Relaxed crystal structures

Fe(OH)Cl (Cmc21), relaxed in r2SCAN+U+rVV10:
{"group": "Cmc2_1", "cell": {"a": 3.417, "b": 5.891, "c": 10.272}, "sites": [["Fe", "4a", 0, 0.1638, 0], ["O", "4a", 0, 0.4939, 0.4206], ["H", "4a", 0, 0.4895, 0.3262], ["Cl", "4a", 0, 0.174, 0.655]]}

Fe2O3·H2O (P2/c), relaxed in r2SCAN+U+rVV10:
{"group": "P2/c", "cell": {"a": 3.014, "b": 8.31, "c": 5.742, "beta": 95.31}, "sites": [["Fe", "2f", 0.5, 0.2451, 0.25], ["Fe", "2e", 0, 0.8746, 0.25], ["O", "2f", 0.5, 1.0104, 0.25], ["O", "4g", -0.0333, 0.2553, 0.0132], ["O", "2f", 0.5, 0.4985, 0.25], ["H", "4g", 0.6915, 0.5675, 0.3551]]}

FeO(OH) (Pnma), relaxed in r2SCAN+U+rVV10:
{"group": "Pbnm", "cell": {"a": 4.585, "b": 9.961, "c": 3.018}, "sites": [["Fe", "4c", 0.0521, 0.8542, 0.25], ["O", "4c", 0.6983, 0.1982, 0.25], ["O", "4c", 0.1983, 0.054, 0.25], ["H", "4c", 0.4016, 0.0866, 0.25]]}

FeO(OH)·H2O (P21), relaxed in r2SCAN+U+rVV10:
{"group": "P2_1", "cell": {"a": 3.016, "b": 4.563, "c": 7.502, "beta": 93.69}, "sites": [["Fe", "2a", 0.7297, 0.955, 0.855], ["O", "2a", 0.2413, 0.7038, 0.9351], ["O", "2a", 0.2075, 0.204, 0.7389], ["O", "2a", 0.6831, 0.701, 0.6098], ["H", "2a", 0.2444, 0.3904, 0.806], ["H", "2a", 0.7145, 0.7398, 0.4809], ["H", "2a", -0.1447, 0.5233, 0.6322]]}

Fe4O5Cl2 (Immm), relaxed in r2SCAN+U+rVV10:
{"group": "Immm", "cell": {"a": 3.842, "b": 3.354, "c": 25.988}, "sites": [["Fe", "4i", 0, 0, 0.0682], ["Fe", "4i", 0, 0, 0.3665], ["O", "2a", 0, 0, 0], ["O", "4j", 0.5, 0, 0.0884], ["O", "4j", 0.5, 0, 0.3895], ["Cl", "4j", 0.5, 0, 0.1996]]}

Fe2O2(OH)Cl (Pmn21), relaxed in r2SCAN+U+rVV10:
{"group": "Pmn2_1", "cell": {"a": 3.069, "b": 11.937, "c": 4.929}, "sites": [["Fe", "2a", 0, 0.1065, -0.0108], ["Fe", "2a", 0, 0.7396, 0], ["O", "2a", 0, 0.1859, 0.3284], ["O", "2a", 0, 0.8151, 0.3284], ["O", "2a", 0, -0.0008, 0.6395], ["H", "2a", 0, 0.0631, 0.511], ["Cl", "2a", 0, 0.4083, 0.5634]]}

FeO(OH) (Cmc21), relaxed in r2SCAN+U+rVV10:
{"group": "Cmc2_1", "cell": {"a": 2.97, "b": 20.67, "c": 4.982}, "sites": [["Fe", "4a", 0, 0.3114, 0.989], ["Fe", "4a", 0, 0.0982, 0.0032], ["O", "4a", 0, 0.3569, 0.3236], ["O", "4a", 0, 0.1408, 0.3295], ["O", "4a", 0, 0.2507, 0.633], ["O", "4a", 0, 0.4679, 0.541], ["H", "4a", 0, 0.2878, 0.5066], ["H", "4a", 0, 0.4909, 0.7132]]}
